Relaxed structures from a DFT study of interstitial H near the interface of Si3N4 on Si(001)

They can include metastable forms and reference structures, such as a clean host or a free molecule. Learned potentials proposed many of the starting structures, and made any amorphous part.

A periodic cell (H19N72Si163, charge -1), relaxed in r2SCAN:
254
Lattice="11.5491 0 0 0 11.5491 0 0.5542 0.4135 28.1478" pbc="T T T"
N 6.869 3.536 0.024
Si 6.573 8.953 0.032
N 11.408 5.033 0.085
N 6.569 10.641 0.119
H 0.114 5.996 0.269
N 4.044 3.944 0.459
N 4.165 0.223 0.567
Si 9.722 0.464 0.791
Si 9.929 4.562 0.973
Si 9.729 8.474 0.961
Si 2.486 3.467 1.138
Si 5.647 3.804 1.208
Si 2.556 11.523 1.23
Si 2.822 7.728 1.321
Si 5.654 11.416 1.406
Si 5.219 7.837 1.536
Si 9.972 2.372 2.214
Si 2.13 5.668 2.339
Si 9.775 6.394 2.37
Si 5.889 5.812 2.503
Si 9.638 10.208 2.476
Si 5.996 1.92 2.571
Si 2.168 9.641 2.569
Si 2.272 1.81 2.697
Si 5.721 9.679 2.923
Si 8.038 2.163 3.721
Si 0.188 6.057 3.698
Si 0.205 2.149 3.784
Si 7.878 6.053 3.767
Si 0.103 9.884 3.763
Si 3.97 5.774 3.883
Si 7.83 9.848 3.946
Si 4.148 1.932 4.05
Si 3.844 9.735 4.214
Si 0.183 4.109 5.107
Si 7.929 4.08 5.113
Si 0.168 7.927 5.14
Si 0.166 0.223 5.19
Si 7.893 0.269 5.222
Si 7.853 7.887 5.239
Si 4.046 3.928 5.297
Si 3.95 7.701 5.316
Si 4.005 0.122 5.488
Si 9.827 4.057 6.514
Si 9.809 0.177 6.597
Si 2.062 4.03 6.561
Si 6.018 4.03 6.559
Si 2.021 7.846 6.612
Si 5.93 7.837 6.599
Si 9.809 7.859 6.552
Si 2.013 0.2 6.684
Si 6.011 0.184 6.682
Si 9.809 2.148 7.914
Si 9.81 5.947 7.934
Si 2.036 2.149 7.982
Si 5.974 2.144 7.978
Si 2.05 5.93 7.959
Si 5.963 5.929 7.96
Si 2.065 9.766 7.974
Si 5.969 9.754 7.974
Si 9.804 9.767 7.951
Si 4.003 2.149 9.294
Si 7.905 2.144 9.315
Si 11.684 2.143 9.345
Si 7.884 5.944 9.31
Si 11.706 5.928 9.338
Si 4.002 5.951 9.288
Si 7.881 9.737 9.34
Si 4.015 9.771 9.307
Si 11.714 9.743 9.352
Si 4.013 0.181 10.598
Si 7.886 0.18 10.606
Si 11.708 0.171 10.629
Si 3.992 4.062 10.683
Si 7.876 4.06 10.711
Si 11.71 4.052 10.738
Si 4.007 7.842 10.7
Si 7.867 7.814 10.737
Si 11.715 7.815 10.747
Si 5.945 0.218 11.928
Si 2.097 0.198 11.96
Si 5.91 4.071 12.041
Si 9.792 11.666 11.973
Si 2.102 4.065 12.099
Si 9.793 4.053 12.086
Si 2.107 7.823 12.121
Si 5.913 7.826 12.098
Si 9.786 7.79 12.112
Si 9.783 2.049 13.279
Si 5.898 2.119 13.323
Si 2.058 9.846 13.332
Si 5.979 9.862 13.279
Si 2.138 2.091 13.364
Si 9.761 9.759 13.372
Si 5.881 5.904 13.549
Si 2.137 5.919 13.6
Si 9.805 5.905 13.57
Si 7.848 1.943 14.569
Si 11.71 2.001 14.597
Si 4.039 10.008 14.558
Si 7.838 9.792 14.719
Si 11.684 9.778 14.711
Si 4.031 2.177 14.788
Si 7.823 5.824 14.89
Si 11.754 5.911 14.981
Si 4.028 5.913 15.111
Si 7.877 3.73 16.047
Si 4.131 8.21 15.963
Si 11.548 11.712 16.035
Si 3.955 0.261 16.106
Si 11.708 3.775 16.094
Si 7.786 7.84 16.097
Si 7.583 11.718 16.052
Si 11.833 7.969 16.235
Si 4.016 3.783 16.573
H 9.597 9.774 17.118
Si 9.555 0.652 17.248
Si 9.784 3.13 17.277
Si 9.732 8.286 17.296
Si 5.949 8.458 17.438
Si 2.358 8.675 17.376
Si 1.927 11.778 17.354
Si 6.224 3.195 17.642
Si 1.812 3.301 17.718
Si 5.586 11.656 17.81
N 6.177 10.011 18.153
N 2.084 10.238 18.225
N 1.605 1.638 18.458
N 6.374 1.597 18.483
N 2.775 7.435 18.54
H 6.312 6.479 18.647
N 5.677 7.276 18.689
H 6.931 10.007 18.846
N 9.813 3.998 18.867
N 6.67 4.352 18.94
N 1.346 4.525 18.931
H 11.586 7.18 18.895
H 4.528 11.658 18.92
N 4.023 5.091 19.435
Si 4.189 6.822 19.383
N 11.126 9.902 19.426
Si 9.913 11.168 19.369
Si 1.359 7.336 19.529
Si 9.826 8.722 19.603
Si 8.241 4.085 19.672
Si 11.34 4.249 19.744
Si 1.243 10.153 19.767
Si 0.777 1.368 20.026
N 8.751 10.08 20.119
N 10.663 0.875 20.207
Si 6.443 1.719 20.231
Si 5.388 4.311 20.18
Si 2.477 4.896 20.256
H 10.046 1.666 20.355
N 1.629 8.74 20.538
N 7.845 2.649 20.634
N 0.512 2.925 20.648
N 5.123 2.725 20.72
N 1.758 6.341 20.81
H 4.051 10.353 20.83
N 1.591 11.54 20.792
N 9.319 7.773 20.99
H 6.149 8.697 21.017
N 8.412 5.071 21.088
N 4.171 7.184 21.163
N 10.971 5.073 21.26
N 6.029 0.586 21.525
Si 2.595 7.74 21.507
H 6.517 5.831 21.576
Si 8.363 9.226 21.592
N 5.799 5.121 21.657
Si 9.618 6.163 21.675
N 6.636 9.226 21.74
N 3.097 4.389 21.814
N 4.008 10.418 21.853
Si 11.266 3.494 22.033
Si 8.318 3.614 21.997
Si 4.902 1.805 22.157
Si 4.298 5.718 22.196
Si 2.665 11.484 22.201
Si 5.719 10.589 22.28
N 3.184 1.583 22.359
N 9.801 2.798 22.389
H 11.607 8.755 22.447
Si 2.52 3.115 22.828
H 11.037 11.577 22.791
N 11.325 7.985 23.043
N 2.43 8.088 23.099
N 0.835 3.048 23.211
N 8.978 9.549 23.23
N 9.31 6.425 23.417
N 8.003 3.82 23.712
N 5.452 2.042 23.821
Si 9.834 8.094 23.819
N 2.115 10.847 23.79
N 10.907 11.533 23.802
N 8.238 0.953 23.86
Si 9.118 2.425 23.901
N 4.233 5.955 23.908
Si 1.124 7.44 23.917
N 6.067 10.83 23.998
N 1.371 5.798 24.083
H 4.454 7.932 24.223
Si 9.243 11.089 24.171
Si 2.685 9.257 24.299
Si 6.6 0.889 24.437
N 3.093 3.535 24.372
H 0.605 5.285 24.507
Si 8.408 5.337 24.474
Si 2.839 5.211 24.735
N 4.318 8.83 24.679
Si 11.996 2.749 24.831
Si 0.818 11.545 24.759
N 7.056 6.307 24.884
Si 5.507 5.647 25.009
N 10.29 2.514 25.074
Si 4.478 2.804 25.065
N 1.425 8.44 25.315
Si 5.571 9.777 25.275
N 1.307 1.492 25.525
N 10.116 8.402 25.547
N 5.25 4.148 25.788
N 11.959 4.091 25.894
N 8.828 10.843 25.852
N 9.129 4.894 26.011
N 11.908 10.719 26.135
N 6.589 1.01 26.185
Si 10.32 3.73 26.245
Si 11.682 9.041 26.249
N 3.938 1.738 26.313
N 6.999 8.845 26.277
Si 8.837 9.229 26.346
Si 6.78 7.081 26.438
N 2.824 5.347 26.479
N 4.762 10.581 26.515
N 5.203 6.529 26.564
Si 2.317 1.723 26.931
Si 5.048 0.637 26.993
H 4.047 10.04 26.982
Si 8.014 11.942 27.025
Si 4.451 5.073 27.064
Si 1.427 4.583 27.15
H 10.279 3.266 27.63
Si 8.593 5.088 27.676
N 7.799 6.588 27.688
Si 12.01 11.082 27.813
N 9.043 1.336 27.896
N 2.066 3.188 27.93
H 2.993 8.323 28.038
N 11.616 9.253 28.019
N 2.048 11.889 27.987
H 7.763 2.981 28.116
H 8.396 7.316 28.069
N 8.856 9.004 28.057

A periodic cell (H19N72Si163, charge -1), relaxed in r2SCAN:
254
Lattice="11.5491 0 0 0 11.5491 0 0.5542 0.4135 28.1478" pbc="T T T"
N 6.863 3.54 0.029
Si 6.566 8.957 0.041
N 11.404 5.035 0.089
N 6.562 10.645 0.122
H 0.116 5.996 0.275
N 4.04 3.942 0.463
N 4.161 0.23 0.571
Si 9.717 0.467 0.794
Si 9.926 4.567 0.98
Si 9.721 8.476 0.97
Si 2.482 3.469 1.143
Si 5.642 3.808 1.214
Si 2.553 11.527 1.237
Si 2.817 7.736 1.326
Si 5.65 11.423 1.411
Si 5.213 7.844 1.544
Si 9.968 2.379 2.216
Si 2.128 5.675 2.343
Si 9.772 6.401 2.376
Si 5.886 5.819 2.507
Si 9.633 10.215 2.48
Si 5.993 1.927 2.575
Si 2.166 9.648 2.576
Si 2.269 1.815 2.703
Si 5.718 9.688 2.928
Si 8.035 2.175 3.722
Si 0.187 6.069 3.701
Si 0.203 2.161 3.785
Si 7.874 6.063 3.771
Si 0.101 9.897 3.767
Si 3.967 5.785 3.888
Si 7.826 9.862 3.952
Si 4.146 1.943 4.054
Si 3.843 9.747 4.22
Si 0.184 4.121 5.108
Si 7.928 4.092 5.115
Si 0.168 7.94 5.142
Si 0.166 0.239 5.192
Si 7.891 0.286 5.223
Si 7.852 7.9 5.241
Si 4.046 3.94 5.301
Si 3.95 7.714 5.32
Si 4.004 0.136 5.493
Si 9.829 4.073 6.513
Si 9.808 0.2 6.594
Si 2.063 4.045 6.564
Si 6.019 4.045 6.561
Si 2.021 7.862 6.616
Si 5.931 7.853 6.601
Si 9.809 7.874 6.552
Si 2.012 0.219 6.687
Si 6.012 0.203 6.684
Si 9.811 2.168 7.917
Si 9.813 5.962 7.932
Si 9.805 9.792 7.939
Si 2.038 2.168 7.988
Si 5.975 2.162 7.982
Si 2.054 5.946 7.961
Si 5.966 5.945 7.961
Si 2.066 9.786 7.975
Si 5.971 9.774 7.974
Si 4.006 2.173 9.299
Si 7.908 2.169 9.319
Si 11.708 5.948 9.335
Si 4.008 5.973 9.29
Si 7.889 5.963 9.309
Si 4.018 9.794 9.306
Si 7.889 9.762 9.33
Si 11.708 9.767 9.343
Si 11.685 2.17 9.351
Si 4.015 0.204 10.6
Si 7.889 0.201 10.604
Si 11.713 0.193 10.625
Si 3.997 4.087 10.688
Si 7.874 4.085 10.72
Si 11.718 4.08 10.747
Si 7.877 7.842 10.721
Si 11.722 7.841 10.731
Si 4.014 7.867 10.697
Si 5.95 0.243 11.927
Si 2.098 0.222 11.962
Si 9.797 11.687 11.968
Si 2.11 4.116 12.108
Si 5.911 4.122 12.055
Si 9.795 4.086 12.091
Si 2.104 7.849 12.105
Si 5.934 7.848 12.079
Si 9.795 7.796 12.095
Si 9.804 2.074 13.273
Si 5.879 2.152 13.315
Si 9.796 9.765 13.347
Si 2.085 9.867 13.326
Si 5.968 9.88 13.269
Si 2.143 2.127 13.351
Si 9.801 5.934 13.59
Si 2.18 5.978 13.601
Si 5.84 5.964 13.557
Si 7.85 2.032 14.536
Si 11.726 2.036 14.601
Si 4.051 10.042 14.581
Si 7.86 9.747 14.665
Si 11.71 9.784 14.703
Si 4.02 2.16 14.778
Si 7.793 5.862 14.894
Si 11.777 5.94 14.964
Si 4.028 5.902 15.151
Si 4.114 8.211 15.918
Si 7.852 11.722 15.922
Si 11.63 11.725 16.014
Si 4.008 0.288 16.147
Si 7.872 3.765 16.073
Si 11.714 3.814 16.096
Si 7.763 7.871 16.134
Si 11.843 7.982 16.239
Si 3.985 3.397 16.817
H 9.608 9.79 17.144
Si 9.682 0.692 17.282
Si 9.797 3.168 17.276
Si 9.736 8.298 17.296
Si 5.884 8.524 17.439
Si 2.375 8.678 17.381
Si 6.041 11.689 17.396
Si 1.971 11.779 17.396
H 3.959 1.97 17.506
Si 6.224 3.19 17.667
Si 1.761 3.29 17.757
N 6.075 10.115 18.18
N 2.103 10.239 18.262
N 6.383 1.514 18.479
N 1.535 1.614 18.489
N 2.775 7.436 18.55
H 6.368 6.636 18.745
N 5.658 7.365 18.724
N 9.808 4.001 18.881
H 11.586 7.183 18.907
H 6.822 10.063 18.884
N 6.674 4.331 18.962
N 1.325 4.523 18.964
N 4.025 5.093 19.45
Si 4.185 6.825 19.393
N 11.122 9.892 19.448
Si 9.912 11.154 19.404
Si 1.361 7.334 19.539
Si 9.819 8.707 19.605
Si 8.241 4.067 19.689
Si 11.328 4.244 19.771
Si 1.24 10.145 19.789
Si 0.739 1.35 20.061
N 8.734 10.064 20.113
Si 6.45 1.671 20.223
Si 5.381 4.29 20.184
N 10.631 0.844 20.287
Si 2.475 4.893 20.264
H 10.01 1.626 20.467
N 7.84 2.622 20.644
N 1.632 8.733 20.557
N 5.122 2.688 20.69
N 0.482 2.91 20.668
N 1.755 6.335 20.821
N 1.579 11.529 20.817
H 4.008 10.242 20.872
N 9.306 7.76 20.992
H 6.133 8.658 21.043
N 8.402 5.053 21.105
N 4.169 7.172 21.181
N 10.961 5.069 21.284
N 6.01 0.554 21.517
Si 2.591 7.726 21.526
H 6.526 5.777 21.603
Si 8.353 9.212 21.595
N 5.788 5.086 21.671
Si 9.607 6.152 21.69
N 6.626 9.208 21.747
N 3.092 4.371 21.816
N 3.994 10.395 21.882
Si 8.302 3.597 22.013
Si 4.894 1.79 22.147
Si 11.252 3.489 22.054
Si 4.293 5.701 22.204
Si 2.654 11.472 22.221
Si 5.707 10.567 22.291
N 3.179 1.571 22.364
N 9.788 2.79 22.407
H 11.601 8.747 22.458
Si 2.511 3.102 22.834
H 11.029 11.578 22.799
N 11.316 7.977 23.052
N 2.423 8.079 23.116
N 0.827 3.037 23.223
N 8.971 9.542 23.231
N 9.299 6.42 23.427
N 7.99 3.812 23.728
N 5.447 2.033 23.812
Si 9.826 8.089 23.828
N 2.107 10.839 23.808
N 10.899 11.528 23.81
N 8.228 0.946 23.861
Si 9.107 2.418 23.919
N 4.226 5.947 23.913
Si 1.114 7.432 23.93
N 6.058 10.821 24.004
N 1.364 5.789 24.089
H 4.444 7.923 24.241
Si 9.236 11.082 24.175
Si 2.677 9.249 24.315
Si 6.592 0.881 24.439
N 3.088 3.527 24.375
H 0.6 5.274 24.515
Si 8.399 5.332 24.485
Si 2.832 5.202 24.739
N 4.309 8.821 24.697
Si 11.986 2.742 24.844
Si 0.808 11.54 24.77
N 7.049 6.305 24.89
Si 5.501 5.642 25.015
N 10.28 2.507 25.089
Si 4.475 2.797 25.064
N 1.414 8.433 25.328
Si 5.564 9.771 25.288
N 1.3 1.486 25.535
N 10.105 8.4 25.555
N 5.245 4.14 25.79
N 11.951 4.086 25.902
N 8.819 10.84 25.855
N 9.124 4.893 26.019
N 11.898 10.715 26.145
N 6.582 1.009 26.185
N 3.932 1.733 26.312
Si 10.313 3.728 26.258
N 6.989 8.843 26.284
Si 11.672 9.038 26.261
Si 6.772 7.079 26.446
Si 8.828 9.228 26.354
N 2.819 5.34 26.482
N 4.756 10.58 26.524
N 5.197 6.522 26.569
Si 2.314 1.72 26.937
Si 5.043 0.636 26.998
H 4.041 10.041 26.994
Si 8.008 11.943 27.027
Si 4.446 5.065 27.067
Si 1.422 4.58 27.156
H 10.273 3.27 27.644
Si 8.589 5.092 27.685
N 7.793 6.59 27.693
Si 12.004 11.082 27.822
N 9.039 1.337 27.896
N 2.062 3.186 27.935
H 2.99 8.335 28.043
N 11.61 9.253 28.029
N 2.044 11.888 27.994
H 7.756 2.985 28.121
H 8.386 7.32 28.077
N 8.848 9.007 28.064

A periodic cell (H19N72Si163, charge -1), relaxed in r2SCAN:
254
Lattice="11.5491 0 0 0 11.5491 0 0.5542 0.4135 28.1478" pbc="T T T"
N 6.859 3.535 0.02
Si 6.555 8.953 0.028
N 11.398 5.03 0.088
N 6.55 10.641 0.108
H 0.11 5.991 0.273
N 4.035 3.932 0.457
N 4.153 0.226 0.562
Si 9.708 0.46 0.786
Si 9.916 4.565 0.972
Si 9.711 8.473 0.959
Si 2.477 3.458 1.138
Si 5.638 3.8 1.205
Si 2.545 11.519 1.226
Si 2.815 7.724 1.32
Si 5.642 11.416 1.4
Si 5.211 7.835 1.536
Si 9.964 2.37 2.208
Si 2.126 5.663 2.339
Si 9.768 6.395 2.37
Si 5.884 5.809 2.501
Si 9.631 10.207 2.475
Si 5.991 1.917 2.568
Si 2.165 9.638 2.568
Si 2.266 1.803 2.698
Si 5.718 9.68 2.919
Si 8.035 2.16 3.718
Si 0.185 6.056 3.695
Si 0.2 2.146 3.78
Si 7.873 6.05 3.766
Si 0.101 9.882 3.76
Si 3.968 5.771 3.883
Si 7.826 9.848 3.946
Si 4.146 1.928 4.048
Si 3.843 9.733 4.213
Si 0.186 4.106 5.103
Si 7.932 4.076 5.111
Si 0.172 7.925 5.137
Si 0.168 0.222 5.189
Si 7.896 0.268 5.221
Si 7.856 7.885 5.236
Si 4.051 3.925 5.297
Si 3.954 7.699 5.314
Si 4.009 0.12 5.488
Si 9.832 4.053 6.51
Si 9.814 7.857 6.548
Si 9.813 0.176 6.596
Si 2.067 4.027 6.559
Si 6.025 4.028 6.558
Si 2.026 7.844 6.611
Si 5.936 7.836 6.598
Si 2.017 0.199 6.684
Si 6.016 0.183 6.681
Si 9.819 2.147 7.913
Si 9.823 5.943 7.927
Si 9.813 9.765 7.948
Si 2.045 2.149 7.984
Si 5.984 2.143 7.979
Si 2.063 5.928 7.957
Si 5.978 5.928 7.958
Si 2.074 9.764 7.973
Si 5.979 9.753 7.973
Si 4.016 2.15 9.294
Si 7.918 2.144 9.316
Si 11.693 2.145 9.348
Si 7.904 5.941 9.307
Si 11.718 5.926 9.333
Si 4.019 5.951 9.284
Si 7.894 9.736 9.339
Si 4.027 9.771 9.305
Si 11.723 9.742 9.351
Si 4.025 0.181 10.597
Si 7.905 0.179 10.606
Si 11.725 0.171 10.629
Si 4.01 4.064 10.682
Si 7.899 4.061 10.713
Si 11.726 4.056 10.74
Si 4.027 7.841 10.697
Si 7.895 7.812 10.734
Si 11.736 7.81 10.741
Si 5.961 0.214 11.922
Si 2.113 0.2 11.961
Si 5.932 4.076 12.039
Si 9.811 11.668 11.976
Si 2.121 4.071 12.097
Si 9.813 4.058 12.096
Si 2.127 7.827 12.115
Si 5.941 7.812 12.087
Si 9.814 7.792 12.114
Si 5.903 2.12 13.312
Si 9.843 2.05 13.285
Si 2.074 9.845 13.327
Si 6.008 9.847 13.262
Si 2.145 2.098 13.36
Si 9.838 9.762 13.377
Si 2.146 5.927 13.596
Si 5.89 5.903 13.558
Si 9.812 5.915 13.583
Si 7.878 2.001 14.528
Si 4.069 9.986 14.529
Si 11.752 1.97 14.638
Si 7.889 9.736 14.675
Si 4.04 2.18 14.776
Si 11.741 9.85 14.759
Si 7.823 5.834 14.915
Si 11.764 5.931 14.977
Si 4.029 5.914 15.115
Si 7.941 11.71 15.937
Si 4.113 8.214 15.972
Si 4.103 0.238 16.052
Si 7.88 3.728 16.07
Si 11.715 3.799 16.075
Si 7.776 7.857 16.139
Si 11.845 7.988 16.225
Si 0.355 11.747 16.161
Si 3.985 3.782 16.57
H 9.618 9.786 17.124
Si 9.807 0.665 17.244
Si 9.812 3.142 17.276
Si 9.747 8.296 17.296
Si 6.092 11.693 17.345
Si 2.344 8.672 17.402
Si 5.908 8.525 17.453
Si 6.176 3.208 17.626
Si 1.763 3.317 17.74
Si 2.471 0.294 17.756
N 6.102 10.126 18.154
N 2.116 10.181 18.298
N 6.309 1.549 18.43
N 1.552 1.713 18.514
N 2.748 7.417 18.557
H 3.62 0.511 18.744
N 5.643 7.375 18.736
H 6.365 6.661 18.796
N 9.8 4.002 18.868
N 6.646 4.335 18.93
N 1.314 4.556 18.941
H 11.561 7.175 18.922
H 6.832 10.084 18.876
N 4.01 5.097 19.434
Si 4.165 6.831 19.4
Si 9.925 11.169 19.387
N 11.117 9.891 19.454
Si 1.336 7.32 19.554
Si 9.81 8.722 19.601
Si 8.221 4.067 19.657
Si 11.318 4.265 19.759
Si 1.232 10.133 19.797
Si 0.749 1.39 20.054
N 8.73 10.085 20.103
Si 6.411 1.682 20.189
Si 5.365 4.298 20.169
N 10.642 0.87 20.263
Si 2.46 4.889 20.258
H 10.012 1.649 20.426
N 7.814 2.624 20.61
N 1.589 8.716 20.582
N 5.1 2.701 20.678
N 0.478 2.948 20.671
N 1.742 6.324 20.833
H 4 10.303 20.838
N 1.565 11.538 20.802
N 9.284 7.771 20.981
H 6.122 8.67 21.023
N 8.377 5.056 21.074
N 4.153 7.171 21.183
N 10.934 5.09 21.271
N 5.989 0.563 21.491
Si 2.574 7.721 21.531
H 6.508 5.789 21.589
Si 8.34 9.228 21.58
N 5.776 5.093 21.657
Si 9.576 6.161 21.669
N 6.613 9.22 21.727
N 3.087 4.368 21.809
N 3.977 10.4 21.858
Si 11.231 3.512 22.048
Si 8.279 3.599 21.984
Si 4.875 1.796 22.13
Si 4.28 5.698 22.2
Si 2.639 11.476 22.205
Si 5.69 10.575 22.269
N 3.16 1.576 22.354
N 9.768 2.798 22.383
H 11.594 8.719 22.422
Si 2.492 3.106 22.826
H 11.019 11.58 22.786
N 11.306 7.978 23.05
N 2.415 8.072 23.121
N 0.807 3.051 23.218
N 8.957 9.549 23.218
N 9.271 6.428 23.407
N 7.971 3.817 23.704
N 8.214 0.949 23.846
N 5.431 2.035 23.798
Si 9.81 8.094 23.812
N 2.094 10.839 23.796
N 10.887 11.533 23.798
Si 9.089 2.425 23.896
N 4.212 5.942 23.909
Si 1.1 7.432 23.93
N 6.043 10.825 23.986
N 1.348 5.789 24.094
H 4.434 7.926 24.226
Si 9.224 11.087 24.161
Si 2.664 9.249 24.31
Si 6.578 0.884 24.423
N 3.071 3.525 24.369
H 0.583 5.274 24.519
Si 8.38 5.335 24.466
Si 2.818 5.2 24.736
N 4.299 8.822 24.686
Si 11.97 2.742 24.835
Si 0.795 11.54 24.758
N 7.03 6.305 24.881
Si 5.486 5.638 25.01
N 10.261 2.513 25.069
Si 4.459 2.795 25.052
N 1.403 8.434 25.327
Si 5.553 9.774 25.271
N 1.284 1.485 25.526
N 10.092 8.399 25.542
N 5.233 4.135 25.783
N 8.806 10.84 25.842
N 11.935 4.079 25.904
N 9.107 4.897 26.001
N 11.881 10.716 26.134
N 6.571 1.009 26.172
Si 10.292 3.728 26.242
N 3.92 1.73 26.302
N 6.979 8.842 26.273
Si 11.658 9.038 26.25
Si 8.816 9.228 26.34
Si 6.758 7.078 26.436
N 2.807 5.333 26.48
N 4.746 10.579 26.511
N 5.184 6.517 26.566
Si 2.301 1.716 26.927
Si 5.033 0.635 26.987
H 4.031 10.038 26.979
Si 7.997 11.94 27.014
Si 4.436 5.058 27.062
Si 1.41 4.573 27.154
H 10.231 3.264 27.626
Si 8.579 5.091 27.67
N 7.781 6.588 27.683
Si 11.993 11.078 27.811
N 9.027 1.327 27.892
N 2.053 3.179 27.932
H 2.985 8.321 28.038
N 11.598 9.251 28.019
N 2.034 11.882 27.984
H 7.754 2.981 28.11
H 8.377 7.318 28.063
N 8.839 9.005 28.053
